Relaxed structures: Rh on InAlP2(110)

The contact is strained to fit the semiconductor's face, in one or more orientations, and the learned potential PET-MAD chose the terminations. DFT then relaxed each cell, with the semiconductor's middle held.

A periodic cell with two interfaces (Al15In15P30Rh42), relaxed in r2SCAN:
102
Lattice="0 5.692 0 -8.0236 0 0 3.749 -0.0086 41.055" pbc="T T T"
In -6.018 2.846 0
In -2.006 2.846 0
P -4.012 4.398 0
P 0 4.398 0
Al -4.012 0 2.006
Al 0 0 2.006
P -6.018 1.294 2.006
P -2.006 1.294 2.006
In -6.018 2.846 4.012
In -2.006 2.846 4.012
P -4.012 4.398 4.012
P 0 4.398 4.012
Al -4.012 0 6.018
Al 0 0 6.018
P -6.018 1.294 6.018
P -2.006 1.294 6.018
In -1.962 2.966 7.934
P -4.062 4.396 7.965
P 0.13 4.387 8.072
In -5.907 2.627 8.241
In -4.628 0.512 9.8
P -2.179 1.514 10.012
Al -0.605 5.446 10.067
In -2.908 4.025 11.297
P 1.011 0.432 11.748
P -6.798 3.254 11.753
Rh -5.129 4.948 12.266
In -1.397 1.71 12.528
Rh -0.607 4.494 12.47
Al -4.853 1.69 13.017
Rh -3.249 3.276 13.992
Rh -3.033 0.32 14.136
Rh 1.176 0.386 14.102
Rh -6.549 3.283 14.056
P -4.919 4.822 14.683
Rh -0.887 1.972 15.101
Al -0.93 4.649 15.072
P -3.272 1.883 15.798
P -6.566 1.883 15.88
Rh -4.914 3.356 16.497
Rh -4.934 0.414 16.584
Rh -2.217 0.322 16.966
Rh 0.352 0.313 16.951
Rh -2.221 3.429 17.013
Rh 0.383 3.448 17.022
Rh -3.62 1.878 18.745
Rh -6.227 1.875 18.777
Rh -0.917 1.865 18.781
Rh -3.602 4.749 18.815
Rh -6.246 4.756 18.812
Rh -0.916 4.762 18.977
Rh -2.272 3.218 20.604
Rh 0.44 3.23 20.617
Rh -4.917 3.25 20.621
Rh -4.923 0.541 20.662
Rh -2.274 0.565 20.652
Rh 0.44 0.554 20.659
Rh -3.569 4.726 22.442
Rh -0.933 4.728 22.422
Rh 1.762 4.715 22.362
Rh -3.599 1.921 22.51
Rh -0.922 1.919 22.478
Rh 1.761 1.918 22.52
Rh -4.948 0.342 24.317
Rh 0.446 0.334 24.302
Rh 0.448 3.483 24.348
Rh -4.954 3.485 24.367
Rh -2.251 0.48 24.463
Rh -2.252 3.327 24.524
P -3.819 1.896 25.499
P -0.682 1.892 25.484
Rh 1.743 1.877 26.034
Al 1.746 4.767 26.281
Al -2.276 4.782 26.487
Rh -4.26 0.433 27.261
Rh -0.283 0.43 27.254
Rh -4.278 3.37 27.286
Rh -0.265 3.371 27.276
In -2.267 1.935 28.501
In 1.736 2.04 28.635
P -3.461 4.74 28.953
P -1.073 4.741 28.951
P 1.743 1.132 30.979
P -2.267 1.423 31.044
Al -4.156 5.68 31.086
Al -0.38 5.679 31.086
In 1.744 2.775 32.967
In -2.268 2.89 33.077
P -4.298 4.366 33.051
P -0.238 4.366 33.051
P -2.269 1.285 35.037
P 1.743 1.285 35.037
Al -4.275 5.683 35.037
Al -0.263 5.683 35.037
In -2.269 2.837 37.043
In 1.743 2.837 37.043
P -4.275 4.389 37.043
P -0.263 4.389 37.043
Al -4.275 -0.009 39.049
Al -0.263 -0.009 39.049
P -2.269 1.285 39.049
P 1.743 1.285 39.049

A periodic cell with two interfaces (Al29In25P57Rh89), relaxed in r2SCAN:
200
Lattice="8.0236 0 0 0 11.384 0 -0.3725 -3.8578 39.4764" pbc="T T T"
In 2.006 2.846 0
In 6.018 2.846 0
P 0 4.398 0
P 4.012 4.398 0
In 2.006 8.538 0
In 6.018 8.538 0
P 0 10.09 0
P 4.012 10.09 0
Al 0 0 2.006
Al 4.012 0 2.006
P 2.006 1.294 2.006
P 6.018 1.294 2.006
Al 0 5.692 2.006
Al 4.012 5.692 2.006
P 2.006 6.986 2.006
P 6.018 6.986 2.006
In 2.006 2.846 4.012
In 6.018 2.846 4.012
P 0 4.398 4.012
P 4.012 4.398 4.012
In 2.006 8.538 4.012
In 6.018 8.538 4.012
P 0 10.09 4.012
P 4.012 10.09 4.012
Al 0 0 6.018
Al 4.012 0 6.018
P 2.006 1.294 6.018
P 6.018 1.294 6.018
Al 0 5.692 6.018
Al 4.012 5.692 6.018
P 2.006 6.986 6.018
P 6.018 6.986 6.018
P 0.029 10.022 7.948
P 3.98 10.022 7.948
In 2.005 2.932 7.968
In 6.017 8.55 8.03
In 6.017 2.82 8.066
P -0.03 4.416 8.052
P 4.041 4.415 8.052
In 2.005 8.474 8.065
Al 0.129 -0.122 9.941
Al 3.881 -0.121 9.939
P 6.017 1.008 9.919
P 2.004 1.337 9.894
Al -0.005 5.814 9.994
Al 4.013 5.814 9.993
P 6.015 7.1 10.098
P 2.005 7.069 10.164
P 0.833 -1.015 12.102
P 3.173 -1.012 12.1
P -0.091 4.902 12.205
P 4.093 4.898 12.204
In 6.019 1.522 12.308
In 2.005 2.022 12.321
In 6.013 7.688 12.621
In 2.009 7.461 12.802
Rh 2.001 4.71 13.182
Rh 0.181 0.522 13.694
Rh 3.831 0.521 13.692
Al 4.174 3.234 13.767
Al 7.864 3.232 13.765
Rh 0.019 9.051 13.816
Rh 3.995 9.062 13.815
Al 6.024 -0.881 14.093
Rh 4.179 6.202 14.171
Rh 7.85 6.214 14.169
Al 2.002 -1.301 14.843
Rh 6.019 1.923 14.902
Rh 2.011 2.652 15.176
P 6.017 5.481 15.368
Rh 6.013 7.862 15.59
Al 2.003 5.117 15.66
Rh 2.019 7.705 15.759
P 0.055 1.683 15.877
P 3.963 1.672 15.879
Rh 4.647 -0.416 16.112
Rh 7.379 -0.398 16.129
Rh 4.394 4.014 16.109
Rh 7.646 4.022 16.106
Rh 2.001 0.28 16.586
P -0.076 7.781 16.764
P 4.099 7.784 16.794
Rh 6.017 5.852 17.629
Rh 6.014 2.081 17.712
Rh 0.681 5.867 17.741
Rh 3.329 5.864 17.729
Rh 0.71 9.604 17.8
Rh 3.304 9.613 17.82
Rh 6.015 9.581 17.824
Rh 0.693 2.167 17.93
Rh 3.315 2.154 17.932
Rh 4.689 0.177 19.108
Rh 7.345 0.178 19.08
Rh 4.687 4.028 19.135
Rh 7.34 4.029 19.129
Rh 1.999 0.205 19.235
Rh 2.001 4.021 19.201
Rh 2.004 7.73 19.179
Rh 4.677 7.734 19.165
Rh 7.361 7.735 19.163
Rh 6.02 2.084 20.416
Rh 0.67 -1.713 20.498
Rh 3.341 -1.711 20.495
Rh 6.014 -1.725 20.457
Rh 0.639 2.085 20.547
Rh 3.368 2.095 20.531
Rh 0.665 5.872 20.505
Rh 3.352 5.87 20.515
Rh 6.021 5.886 20.506
Rh 4.683 0.178 21.837
Rh 7.347 0.175 21.799
Rh 1.999 3.986 21.834
Rh 4.687 3.972 21.84
Rh 7.346 3.983 21.839
Rh 2.006 7.777 21.844
Rh 1.997 0.171 21.865
Rh 4.678 7.791 21.884
Rh 7.352 7.781 21.872
Rh 0.674 -1.74 23.221
Rh 3.326 -1.73 23.223
Rh 6.016 -1.717 23.19
Rh 0.659 2.105 23.211
Rh 3.328 2.076 23.185
Rh 6.014 2.088 23.173
Rh 0.666 5.879 23.185
Rh 3.364 5.891 23.192
Rh 6.014 5.881 23.202
Rh 1.986 0.179 24.508
Rh 4.657 0.211 24.465
Rh 7.311 0.162 24.478
Rh 2.035 4.012 24.498
Rh 4.695 3.963 24.528
Rh 7.366 3.998 24.535
Rh 2.019 7.722 24.568
Rh 4.689 7.788 24.575
Rh 7.34 7.792 24.6
Rh 5.802 -1.633 25.948
Rh 3.327 2.062 25.915
Rh 6.085 5.873 25.874
Rh 0.704 -1.746 26.024
Rh 0.694 2.188 26.046
Rh 3.413 5.784 25.992
Rh 6.018 2.113 26.05
Rh 0.748 5.69 26.351
In 3.268 -0.861 26.646
P 7.709 0.278 26.655
P 1.792 7.657 26.815
P 2.379 3.948 26.857
P 7.166 4.003 26.856
Rh 4.237 7.8 27.497
Rh 7.125 7.774 27.525
P 4.459 2.03 27.853
Rh 6.045 0.39 28.143
P 5.784 -1.853 28.166
Rh 1.21 0.06 28.231
Al 5.382 5.676 28.153
Rh 0.825 3.521 28.505
Rh 6.073 3.316 28.705
Rh 1.984 -2.572 28.769
Rh 3.466 4.179 28.86
Al 2.589 1.759 29.406
Rh 0.706 6.043 29.355
Al 3.046 6.613 29.512
P 4.102 -2.458 29.572
Al 7.727 1.6 29.561
P 7.357 7.712 29.749
Rh 7.463 -1.448 29.767
In 1.731 4.232 31.081
In 5.725 4.3 31.149
Rh 5.55 7.842 31.052
In 1.725 -1.248 31.256
P 3.449 0.646 31.435
In 5.494 -0.794 31.548
P 7.583 6.14 31.509
P 7.723 0.426 31.577
P 3.873 6.085 31.642
P 1.633 -2.564 33.459
P 5.645 -2.564 33.459
Al 3.639 1.834 33.459
Al 7.651 1.834 33.459
P 1.633 3.128 33.459
P 5.645 3.128 33.459
Al 3.639 7.526 33.459
Al 7.651 7.526 33.459
In 1.633 -1.012 35.465
In 5.645 -1.012 35.465
P 3.639 0.54 35.465
P 7.651 0.54 35.465
In 1.633 4.68 35.465
In 5.645 4.68 35.465
P 3.639 6.232 35.465
P 7.651 6.232 35.465
P 1.633 -2.564 37.471
P 5.645 -2.564 37.471
Al 3.639 1.834 37.471
Al 7.651 1.834 37.471
P 1.633 3.128 37.471
P 5.645 3.128 37.471
Al 3.639 7.526 37.471
Al 7.651 7.526 37.471
